Relaxed surfaces of K2W6S3Se3 (P-3)

Miller indices refer to the conventional cell with roughly a = 8.9 Å, c = 8.9 Å. A slab's termination, or an adsorbate's site, needn't be the most stable one. Unless it was free, the lattice is the bulk crystal's, which may come from another functional.

A (10-10) slab (8 K, 12 S, 12 Se and 24 W atoms), relaxed in r2SCAN+rVV10:
56
Lattice="8.8742 0 0 0 8.9204 0 0 0 29.0762" pbc="T T F"
Se 5.545 3.354 7.781
S 1.101 3.392 7.959
K 5.645 8.896 8.24
Se 3.322 6.398 8.266
K 0.998 8.892 8.334
S 7.763 6.316 8.423
W 3.312 3.898 9.226
W 7.767 3.903 9.229
W 1.099 5.401 9.481
W 5.552 5.405 9.48
Se 3.321 1.402 10.158
S 7.764 1.568 10.178
W 1.1 2.944 10.424
W 5.552 2.94 10.415
W 3.314 5.949 10.903
W 7.766 5.948 10.909
S 1.1 7.316 11.157
Se 5.547 7.478 11.199
W 3.315 3.481 11.844
W 7.766 3.48 11.844
W 1.099 4.984 12.091
W 5.552 4.982 12.09
S 1.1 2.594 12.922
Se 5.547 2.48 13.039
K 3.183 8.912 13.262
K 7.898 8.91 13.259
S 7.766 5.462 13.397
Se 3.319 5.521 13.551
Se 5.555 7.859 15.525
S 1.108 7.918 15.679
K 0.976 4.471 15.818
K 5.691 4.469 15.814
Se 3.327 1.98 16.037
S 7.775 1.867 16.154
W 3.322 8.399 16.986
W 7.775 8.397 16.985
W 1.109 0.98 17.232
W 5.56 0.979 17.232
Se 3.328 5.903 17.877
S 7.774 6.065 17.919
W 1.108 7.433 18.167
W 5.56 7.432 18.173
W 3.322 1.52 18.661
W 7.775 1.517 18.653
S 1.11 2.892 18.899
Se 5.553 3.058 18.918
W 3.322 7.975 19.596
W 7.775 7.98 19.596
W 1.107 0.557 19.847
W 5.562 0.562 19.85
K 7.876 4.489 20.742
S 1.111 7.064 20.653
K 3.229 4.485 20.837
Se 5.553 6.983 20.81
S 7.774 1.068 21.117
Se 3.329 1.107 21.295

A (11-20) slab (12 K, 18 S, 18 Se and 36 W atoms), relaxed in r2SCAN+rVV10:
84
Lattice="8.8742 0 0 0 15.4505 0 0 0 30.5484" pbc="T T F"
Se 5.553 8.18 7.811
S 1.108 8.152 7.983
Se 3.326 5.314 8.885
S 7.77 5.434 9.025
W 3.32 7.94 9.297
W 7.776 7.939 9.307
Se 3.328 10.589 9.71
S 7.768 10.44 9.806
W 1.102 6.517 9.863
W 5.559 6.515 9.855
W 1.104 9.117 10.272
W 5.557 9.119 10.269
K 5.653 12.706 10.935
K 3.222 2.696 10.961
K 7.876 2.742 11.029
K 0.999 12.637 11.032
W 3.322 6.288 11.365
W 7.774 6.294 11.375
W 3.323 8.891 11.774
W 7.774 8.891 11.783
Se 5.55 4.826 11.933
S 1.11 4.979 11.879
Se 5.55 0.494 12.174
W 1.105 7.469 12.332
W 5.555 7.469 12.329
S 1.106 0.485 12.358
S 1.109 9.952 12.69
Se 5.551 10.075 12.801
Se 3.324 13.076 13.309
S 7.77 13.204 13.41
S 7.771 7.246 13.711
W 7.77 0.248 13.767
W 3.32 0.25 13.769
Se 3.325 7.207 13.864
Se 3.323 2.897 14.236
S 7.769 2.734 14.278
W 1.103 14.279 14.305
W 5.556 14.273 14.3
W 1.104 1.429 14.737
W 5.554 1.425 14.733
K 0.972 5.188 15.28
K 5.691 5.184 15.287
K 3.183 10.267 15.261
K 7.902 10.263 15.268
W 3.32 14.025 15.816
W 7.77 14.022 15.812
W 3.318 1.178 16.248
W 7.771 1.172 16.243
Se 5.551 12.554 16.312
S 1.105 12.716 16.271
Se 5.55 8.243 16.684
S 1.104 8.204 16.837
W 1.104 15.203 16.782
W 5.555 15.2 16.779
S 1.104 2.246 17.139
Se 5.55 2.374 17.24
Se 3.323 5.376 17.747
S 7.765 5.499 17.858
W 3.32 7.981 18.22
W 7.769 7.982 18.216
S 7.768 14.966 18.19
Se 3.324 14.956 18.374
Se 3.324 10.624 18.616
S 7.764 10.472 18.669
W 1.1 6.56 18.766
W 5.551 6.56 18.775
W 1.1 9.157 19.174
W 5.552 9.162 19.184
K 7.875 2.814 19.517
K 0.998 12.709 19.519
K 3.221 2.745 19.614
K 5.652 12.755 19.587
W 3.317 6.331 20.279
W 7.771 6.334 20.276
S 1.106 5.011 20.743
W 3.315 8.936 20.693
W 7.772 8.934 20.686
Se 5.546 4.862 20.838
W 1.098 7.511 21.241
W 5.554 7.511 21.252
S 1.104 10.017 21.524
Se 5.548 10.137 21.663
S 7.766 7.299 22.565
Se 3.321 7.271 22.737

A (02-21) slab (12 K, 18 S, 18 Se and 36 W atoms), relaxed in r2SCAN+rVV10:
84
Lattice="8.9204 0 0 -4.4602 19.3567 0 0 0 29.6244" pbc="T T F"
Se 2.745 5.216 7.793
S 5.675 2.99 8.441
K 0.118 3.362 8.6
W 5.104 5.575 8.784
Se 7.525 6.049 9.581
S 2.717 1.174 9.668
W 3.615 3.633 9.744
Se 1.196 18.259 10.007
W 3.164 6.188 10.146
K 4.549 18.604 10.3
W 5.124 1.532 10.44
W 6.103 4.038 10.677
W 5.429 6.574 11.011
S 1.694 4.234 11.293
Se -1.888 16.421 11.288
S 7.442 1.883 11.357
W -0.871 18.944 11.527
W 3.052 2.191 11.946
S 1.082 14.251 11.901
W 3.993 4.699 12.183
K 4.49 14.276 12.245
W 0.607 16.796 12.192
K 0.11 6.881 12.405
W 1.582 19.304 12.427
Se 3.434 7.301 12.497
W 5.498 2.565 12.846
S 6.369 4.957 12.995
Se 1.501 0.261 13.075
Se 3.094 17.134 13.07
S -1.87 12.413 13.164
W -0.931 14.854 13.286
Se 1.036 10.109 13.471
K 4.394 10.221 13.739
W -1.452 17.474 13.708
W 3.979 0.614 13.935
W 0.528 12.731 13.927
K 0.077 3.18 14.057
S 3.487 3.165 14.242
W 1.519 15.198 14.178
W 1.002 17.821 14.6
Se 6.93 8.275 14.753
S 2.855 13.054 14.817
S -2.855 15.552 14.808
Se 6.451 0.974 14.872
W -1.002 10.786 15.025
S 0.974 6.084 15.383
W -1.519 13.408 15.446
K 4.383 6.07 15.568
W 0.481 8.635 15.69
W -0.528 15.875 15.697
W 1.452 11.132 15.916
K 4.527 18.385 15.886
Se -1.036 18.497 16.154
W 0.931 13.752 16.339
Se 2.959 8.989 16.55
S 1.87 16.194 16.461
S 7.012 4.292 16.629
Se 5.826 11.472 16.554
W -1.038 6.684 16.779
Se 1.026 1.949 17.127
K 4.351 2.369 17.22
W -1.582 9.302 17.197
W 0.467 4.55 17.441
W -0.607 11.81 17.432
K 4.43 14.33 17.379
W 1.408 7.058 17.679
S -1.082 14.355 17.724
W 0.871 9.662 18.098
S 2.766 5.015 18.332
S 5.939 7.366 18.267
Se 1.888 12.185 18.336
W 7.951 2.676 18.614
W 7.277 5.211 18.947
W -0.664 7.717 19.184
K 4.372 10.002 19.324
W 1.297 3.061 19.478
Se -1.196 10.348 19.617
W 0.845 5.616 19.88
Se 5.855 3.2 20.044
S 1.743 8.075 19.957
W -0.644 3.674 20.84
K 4.342 5.888 21.024
S -1.215 6.259 21.183
Se 1.715 4.033 21.831

A (10-11) slab (8 K, 12 S, 12 Se and 24 W atoms), relaxed in r2SCAN+rVV10 with the first 22 atoms held:
56
Lattice="8.9204 0 0 4.4602 11.7656 0 0 0 29.2189" pbc="T T F"
S 7.331 1.12 12.1
W 8.391 9.948 12.108
W 2.958 0.616 12.669
Se 10.901 9.329 12.8
W 3.486 3.227 13.047
W 5.434 0.015 13.36
Se 2.479 5.678 13.607
W 5.963 2.626 13.737
S 1.589 2.121 14.306
W 4.989 5.059 14.298
S 7.921 10.758 14.545
K 4.46 10.962 14.507
Se 5.513 7.708 14.663
W 3.932 1.518 15.01
Se 7.494 4.481 14.982
K 8.92 7.605 14.998
S 6.332 0.985 15.612
W 2.956 3.95 15.573
W 3.485 6.587 15.97
W 5.436 3.348 16.263
S 11.509 8.95 16.621
W 5.965 5.985 16.661
Se 7.05 10.738 7.78
W 9.432 10.128 8.564
Se 5.551 1.052 8.887
K 8.936 0.605 9.01
Se 11.874 9.477 9.139
W 7.532 9.108 9.716
W 7.942 11.685 10.111
W 9.813 8.516 10.375
S 2.572 2.269 10.813
W 10.464 11.052 10.822
W 4.992 1.725 11.391
Se 5.905 10.571 11.44
K 4.518 7.476 11.465
Se 7.877 7.338 11.62
S 5.46 4.252 11.878
K 8.853 4.091 11.958
Se 10.338 5.442 17.246
W 4.998 8.451 17.212
K 8.973 2.253 17.263
Se 3.418 2.228 17.57
K 8.861 10.649 17.671
S 5.479 10.893 17.725
W 3.925 4.887 17.946
S 7.319 7.767 17.889
W 2.925 7.337 18.496
Se 6.436 4.242 18.624
W 12.492 9.867 18.908
W 5.435 6.709 19.211
W 5.858 9.273 19.58
S 10.569 8.872 20.066
S 3.414 5.675 20.303
K 8.903 6.243 20.381
W 3.95 8.257 20.733
S 6.241 7.673 21.389

A (10-12) slab (12 K, 18 S, 18 Se and 36 W atoms), relaxed in r2SCAN+rVV10:
84
Lattice="8.9204 0 0 0 17.8177 0 0 0 27.5345" pbc="T T F"
Se 2.578 14.911 7.773
S 7.17 5.715 7.909
W 4.972 14.062 8.281
W 0.544 4.939 8.357
Se 7.425 13.29 8.624
S 2.845 4.17 8.827
W 3.079 12.705 9.008
W 7.551 3.623 9.118
K 4.448 6.95 9.356
W 5.362 11.935 9.427
K 8.905 16.21 9.538
Se 5.527 16.488 9.5
W 0.908 2.848 9.591
S 1.064 7.272 9.571
K 0.082 10.511 10.148
Se 3.436 10.382 10.175
W 7.966 5.945 10.281
W 3.481 14.996 10.278
S 7.915 1.509 10.375
K 4.514 1.776 10.522
W 6.004 14.17 10.73
W 1.553 5.118 10.788
Se 1.446 13.494 11.13
S 6.07 4.537 11.185
W 3.931 12.664 11.544
W 8.384 3.665 11.64
Se 6.977 8.111 11.569
S 2.605 16.987 11.714
Se 6.437 11.888 12.008
S 1.855 3.007 12.119
W 0.557 7.264 12.062
W 5.002 16.251 12.102
Se 3.047 6.494 12.575
S 7.338 15.445 12.579
W 7.425 5.836 12.909
W 2.965 14.779 12.902
Se 1.08 9.678 13.243
K 8.906 0.418 13.339
S 5.466 0.647 13.425
W 0.964 5.03 13.406
K 4.446 9.482 13.404
W 5.431 13.972 13.351
K 4.474 3.778 14.131
W 7.956 8.23 14.128
S 3.454 12.612 14.109
K 0.015 12.842 14.195
W 3.489 17.105 14.184
Se 7.84 3.581 14.292
W 1.495 7.423 14.625
W 5.955 16.298 14.632
Se 5.873 6.766 14.96
S 1.582 15.632 14.955
S 7.065 10.253 15.416
W 3.918 14.826 15.432
Se 2.483 1.371 15.526
W 8.364 5.995 15.472
S 6.315 14.09 15.82
W 0.537 9.594 15.894
W 4.99 0.596 15.991
Se 1.943 5.148 15.966
S 2.85 8.722 16.35
Se 7.474 17.583 16.405
W 7.368 8.142 16.746
W 2.916 16.907 16.804
K 4.407 11.483 17.013
S 1.006 11.75 17.16
W 0.954 7.315 17.253
W 5.439 16.081 17.257
K 8.839 2.748 17.386
Se 5.484 2.878 17.36
W 8.012 10.412 17.943
S 7.857 5.987 17.964
Se 3.393 14.589 18.035
K 0.015 14.868 17.997
W 3.558 1.325 18.107
K 4.472 6.31 18.178
W 1.369 9.636 18.416
W 5.842 0.554 18.527
S 6.075 9.09 18.708
Se 1.495 17.787 18.911
W 8.376 8.321 19.178
W 3.949 17.015 19.254
S 1.751 7.545 19.625
Se 6.343 16.166 19.761

A (01-12) slab (12 K, 18 S, 18 Se and 36 W atoms), relaxed in r2SCAN+rVV10:
84
Lattice="8.9204 0 0 0 17.8177 0 0 0 27.5244" pbc="T T F"
Se 2.616 6.28 7.817
S 7.136 15.341 7.853
W 0.516 16.105 8.269
W 5.005 7.142 8.354
Se 7.455 7.93 8.718
S 2.821 16.861 8.716
W 7.537 17.445 9.023
W 3.097 8.477 9.084
K 4.457 14.083 9.246
Se 1.07 13.648 9.434
W 0.903 0.391 9.468
W 5.372 9.262 9.526
S 5.527 4.848 9.626
K 8.892 5.011 9.613
K 4.554 1.733 10.217
S 7.932 1.764 10.241
W 7.941 15.13 10.227
W 3.509 6.184 10.318
Se 3.421 10.784 10.284
K 0.068 10.432 10.462
W 1.541 15.946 10.706
W 6.021 7.025 10.799
Se 5.9 16.603 11.115
S 1.618 7.624 11.181
W 8.382 17.434 11.548
W 3.935 8.498 11.617
Se 6.959 12.979 11.566
S 2.625 4.18 11.714
Se 1.97 0.381 12.04
W 0.538 13.823 12.043
W 5.023 4.921 12.114
S 6.327 9.17 12.069
Se 3.033 14.597 12.527
S 7.355 5.726 12.62
W 2.974 6.371 12.931
W 7.416 15.276 12.866
Se 5.536 2.542 13.32
K 8.916 2.883 13.269
S 1.01 11.578 13.347
W 0.96 16.081 13.339
W 5.436 7.183 13.405
K 4.432 11.666 13.46
K 0.029 8.431 14.064
W 7.944 12.914 14.12
W 3.5 4.016 14.185
S 3.45 8.519 14.177
Se 7.844 17.555 14.204
K 4.465 17.213 14.255
W 1.486 13.726 14.593
W 5.965 4.821 14.658
S 6.025 14.371 14.904
Se 1.428 5.5 14.997
W 8.357 15.176 15.41
Se 2.49 1.899 15.485
W 3.922 6.273 15.481
S 7.054 10.927 15.455
S 1.835 15.917 15.81
W 0.525 11.599 15.908
W 4.999 2.663 15.977
Se 6.422 7.118 15.959
S 2.842 12.472 16.343
Se 7.481 3.494 16.41
W 7.359 13.072 16.725
W 2.919 4.15 16.819
K 4.393 9.665 17.062
Se 1.039 9.313 17.24
W 0.951 13.913 17.207
S 5.449 0.516 17.284
K 8.826 0.546 17.307
W 5.439 4.967 17.297
K 4.489 15.086 17.911
S 7.853 15.249 17.899
W 8.009 10.834 17.998
W 3.557 1.888 18.056
Se 3.39 6.448 18.09
K 0.003 6.013 18.278
W 1.364 11.619 18.441
W 5.844 2.652 18.501
S 1.639 3.235 18.809
Se 5.926 12.167 18.806
W 8.376 12.955 19.17
W 3.944 3.992 19.256
S 6.245 4.756 19.672
Se 1.844 13.817 19.707

A (02-23) slab (20 K, 30 S, 30 Se and 60 W atoms), relaxed in r2SCAN+rVV10:
140
Lattice="8.9204 0 0 -4.4602 29.1911 0 0 0 30.7543" pbc="T T F"
Se 2.696 6.393 7.804
W 5.07 7.157 8.493
Se 7.503 7.917 8.973
S -1.776 15.223 9.06
S 5.609 4.718 9.419
K 0.088 5.08 9.426
W 3.15 8.37 9.397
W 0.523 15.931 9.572
W 5.418 9.09 9.971
S 2.827 16.627 10.113
Se 2.601 23.884 10.134
W 3.565 5.922 10.271
K 4.466 13.801 10.27
Se 1.08 13.349 10.41
W -1.378 17.158 10.493
W 4.988 24.673 10.779
W 6.065 6.69 10.895
Se 3.452 10.472 10.926
K 0.106 10.06 11.021
W 0.907 17.863 11.034
Se -1.483 25.41 11.243
S 1.662 7.214 11.341
S 2.642 3.734 11.376
W -0.97 14.709 11.389
S 5.514 22.232 11.741
W 3.077 25.897 11.677
K -0.043 22.397 11.752
W 5.055 4.395 11.868
W 3.971 8.018 11.905
K 4.549 19.072 11.925
W 1.549 15.461 11.968
S -0.988 19.12 11.977
W -3.567 26.621 12.22
Se 6.973 12.404 12.439
S 7.386 5.101 12.512
S 6.356 8.608 12.488
Se 5.908 16.051 12.459
W 3.495 23.463 12.601
Se 5.549 1.86 12.726
K -0.018 2.108 12.862
W 3.003 5.713 12.886
W 0.55 13.182 13.021
W -0.532 16.823 12.996
W -2.915 24.238 13.188
Se 3.397 28.025 13.176
K 0.05 27.66 13.311
W 5.458 6.441 13.493
Se 3.042 13.889 13.6
Se 1.975 17.519 13.581
S 1.602 24.775 13.643
S 2.615 21.294 13.725
W 3.517 3.204 13.764
S 1.028 10.788 14.025
W -1.494 14.512 14.025
K 4.453 10.871 14.164
W 5.012 21.979 14.219
W 3.917 25.587 14.192
K 0.048 7.59 14.287
W 5.977 3.926 14.378
S 3.468 7.653 14.448
W 0.969 15.253 14.598
Se 2.507 0.869 14.732
S -2.614 26.202 14.722
Se 1.437 4.54 14.787
S -1.578 22.716 14.824
W -0.961 12.008 14.962
Se 5.53 19.466 15.107
K -0.012 19.828 15.114
W 2.961 23.306 15.217
W 4.995 1.626 15.363
W 3.926 5.245 15.391
W 1.499 12.756 15.537
K 4.472 16.235 15.64
Se -1.069 16.597 15.647
W -3.499 24.054 15.792
S 6.038 13.346 15.93
Se 7.483 2.331 15.967
Se 6.413 6.002 16.022
S 7.074 9.86 16.033
W 3.491 20.81 16.156
S 0.992 28.409 16.307
W 2.943 2.945 16.377
W -0.551 14.084 16.535
K 4.412 28.472 16.467
W 0.543 10.475 16.563
K 0.007 25.191 16.59
W -2.966 21.551 16.729
S 3.432 25.274 16.729
W 5.403 3.667 16.991
S 1.845 14.768 17.03
S 2.858 11.287 17.111
Se 2.485 18.543 17.173
Se 1.418 22.174 17.154
W 3.462 0.431 17.262
K 4.41 8.403 17.443
Se 1.063 8.037 17.579
W -1.545 11.824 17.567
W 3.91 22.88 17.734
W 4.992 19.24 17.759
W 5.917 1.158 17.869
K 0.018 4.764 17.892
Se 3.371 5.011 18.028
S 1.535 1.77 18.242
W 0.965 12.599 18.154
Se -1.447 20.012 18.295
Se -2.513 23.658 18.315
S -1.896 27.455 18.266
W -0.893 9.441 18.535
S 5.448 16.943 18.778
K -0.089 16.99 18.83
W 2.911 20.602 18.786
W 0.489 28.044 18.849
W 3.865 2.476 18.886
K 4.503 13.665 19.002
S -1.054 13.83 19.013
W 1.383 10.165 19.077
S 6.278 3.137 19.379
W 5.43 21.353 19.366
S 2.798 28.849 19.414
Se 5.943 10.652 19.511
W 3.553 18.2 19.72
K 4.354 26.002 19.733
Se 1.008 25.591 19.828
W 2.856 0.181 19.859
W -0.528 11.39 19.975
W 5.839 18.904 20.261
Se 3.38 22.713 20.345
W 5.355 0.949 20.483
K -0.006 22.261 20.485
Se 1.859 12.178 20.62
S 1.633 19.435 20.642
W -0.958 26.972 20.783
W 3.937 20.131 21.182
K -0.088 1.791 21.328
S 3.312 2.153 21.335
W 1.31 27.692 21.357
S -2.684 20.839 21.694
Se -3.043 28.146 21.782
W -0.61 28.905 22.261
Se 6.224 0.479 22.951

A (0001) slab (8 K, 12 S, 12 Se and 24 W atoms), relaxed in r2SCAN+rVV10:
56
Lattice="8.9204 0 0 -4.4602 7.7253 0 0 0 31.3625" pbc="T T F"
W 1.407 0.157 7.926
W 8.081 1.14 7.926
S 1.126 2.607 7.921
S -2.765 5.447 7.921
W 3.893 6.428 7.926
S 1.639 7.397 7.921
K 4.46 2.575 8.089
K 0 5.15 9.55
W 0.588 1.439 10.111
W -3.508 6.496 10.111
W 2.92 7.515 10.111
Se 3.036 0.436 10.175
Se 7.025 2.411 10.175
Se 3.319 4.878 10.175
W 1.504 0.226 12.346
W 7.973 1.19 12.346
W 3.904 6.31 12.346
Se 1.095 2.88 12.365
Se -2.514 5.337 12.365
Se 1.419 7.234 12.365
K 4.46 2.575 12.506
S 2.874 0.464 14.577
W 0.552 1.42 14.588
S 7.081 2.257 14.577
S 3.425 5.004 14.577
W -3.506 6.537 14.588
W 2.954 7.493 14.588
K 0 5.15 14.669
K 4.46 2.575 16.694
W 1.506 0.233 16.774
W 7.966 1.188 16.774
S 1.035 2.721 16.785
S -2.621 5.468 16.785
W 3.909 6.305 16.774
S 1.586 7.261 16.785
K 0 5.15 18.857
Se 3.042 0.492 18.998
W 0.556 1.416 19.017
Se 6.974 2.388 18.998
Se 3.365 4.845 18.998
W -3.512 6.536 19.017
W 2.956 7.499 19.017
Se 1.141 2.847 21.187
Se -2.565 5.314 21.187
Se 1.424 7.29 21.187
W 1.541 0.21 21.251
W 7.968 1.229 21.251
W 3.872 6.286 21.251
K 4.46 2.575 21.812
K 0 5.15 23.274
S 2.821 0.328 23.442
W 0.567 1.297 23.437
S 7.226 2.279 23.442
S 3.334 5.118 23.442
W -3.62 6.586 23.437
W 3.053 7.568 23.437

A (20-23) slab (20 K, 30 S, 30 Se and 60 W atoms), relaxed in r2SCAN+rVV10 with the first 76 atoms held:
140
Lattice="8.9204 0 0 4.4602 29.1911 0 0 0 30.6793" pbc="T T F"
W 9.894 9.186 12.195
S 10.792 27.349 12.247
Se 7.494 1.709 12.327
Se 10.347 19.873 12.396
W 7.946 12.396 12.529
S 11.509 23.424 12.477
Se 5.513 4.935 12.659
W 2.956 1.071 12.8
K 8.92 4.767 12.966
W 3.931 19.169 12.951
W 4.989 22.781 12.961
W 10.423 11.669 13.086
S 7.921 7.947 13.152
K 4.46 8.155 13.155
W 5.436 0.344 13.357
S 6.049 11.061 13.543
Se 6.441 18.425 13.505
S 7.331 22.05 13.53
Se 6.939 14.686 13.567
W 3.485 3.576 13.716
K 8.92 24.956 13.917
S 5.46 25.164 13.92
W 11.878 21.442 13.986
W 8.392 10.33 14.111
W 9.449 13.942 14.121
K 4.46 28.344 14.106
W 5.965 2.849 14.273
Se 7.867 28.176 14.414
W 5.434 20.715 14.543
S 1.871 9.687 14.595
Se 1.426 2.211 14.745
Se 3.034 13.238 14.676
S 2.589 5.762 14.825
W 12.407 23.925 14.878
Se 9.973 16.464 15.007
W 7.416 12.6 15.148
W 3.931 1.507 15.3
W 4.989 5.119 15.309
K 4.46 16.296 15.315
W 5.963 23.198 15.434
S 3.461 19.476 15.5
K 8.92 19.684 15.504
W 9.896 11.873 15.705
Se 6.441 0.763 15.854
S 7.331 4.388 15.878
S 10.51 22.59 15.891
Se 11.399 26.215 15.915
W 7.945 15.105 16.064
W 2.958 3.78 16.335
K 8.92 7.294 16.266
S 5.46 7.501 16.269
K 4.46 10.682 16.454
W 3.932 21.859 16.46
W 4.989 25.47 16.469
W 10.425 14.378 16.621
Se 7.867 10.514 16.762
W 5.434 3.053 16.892
S 6.332 21.216 16.944
Se 7.494 24.767 17.024
Se 5.886 13.74 17.093
W 3.486 6.263 17.226
S 7.049 17.291 17.174
Se 5.513 27.993 17.356
W 11.876 24.129 17.497
W 8.391 13.036 17.648
W 9.449 16.648 17.658
K 8.92 27.825 17.663
S 3.461 1.814 17.849
W 5.963 5.536 17.783
K 8.92 2.022 17.852
W 5.436 23.402 18.054
S 1.589 4.928 18.24
Se 1.981 12.292 18.202
S 2.871 15.916 18.227
Se 2.479 8.553 18.264
W 12.405 26.634 18.413
S 2.674 0.359 7.83
W 9.427 28.847 8.354
Se 11.477 20.808 8.886
S 11.727 28.113 8.883
K 8.933 1.556 9.095
S 5.503 2.102 9.292
W 7.52 27.622 9.284
W 4.956 20.055 9.508
W 9.805 26.906 9.82
Se 7.412 19.351 9.95
W 3.483 0.87 10.156
S 7.154 11.826 10.2
W 3.07 18.814 10.435
K 8.888 22.399 10.438
Se 5.507 22.636 10.355
W 5.993 0.111 10.729
W 9.455 11.132 10.719
S 7.903 25.664 10.776
K 4.518 25.893 10.872
W 5.356 18.121 10.957
Se 2.486 3.174 11.223
S 6.06 28.763 11.243
S 2.851 10.48 11.271
W 3.465 21.265 11.348
K 4.44 13.281 11.471
S 9.924 13.649 11.629
W 7.58 9.904 11.652
W 4.994 2.403 11.758
K 8.981 16.843 11.807
W 8.381 27.955 11.768
Se 3.436 16.701 11.942
W 5.997 20.521 11.913
K 4.395 18.77 18.555
W 7.384 15.307 18.692
S 9.915 18.954 18.653
W 3.928 4.198 18.816
W 4.99 7.838 18.822
W 5.8 25.918 18.937
K 8.939 22.274 18.97
Se 3.415 22.044 19.081
S 6.345 3.548 19.277
Se 7.473 7.077 19.342
W 9.906 14.562 19.263
Se 10.397 25.341 19.429
W 8.023 17.7 19.616
Se 5.497 10.291 19.828
W 2.919 6.48 19.857
W 3.935 24.689 19.88
K 8.858 10.119 19.953
S 7.909 13.306 20.13
W 10.311 17 20.151
K 4.497 13.663 20.321
W 5.439 5.723 20.426
S 6.102 16.465 20.543
Se 6.329 23.952 20.517
W 3.566 8.881 20.804
W 8.413 15.765 21.077
W 5.848 8.171 21.33
Se 3.373 4.366 21.404
K 8.906 4.838 21.377
S 10.717 15.063 21.587
Se 1.506 7.685 21.819
W 3.95 6.939 22.255
Se 6.333 6.184 22.898
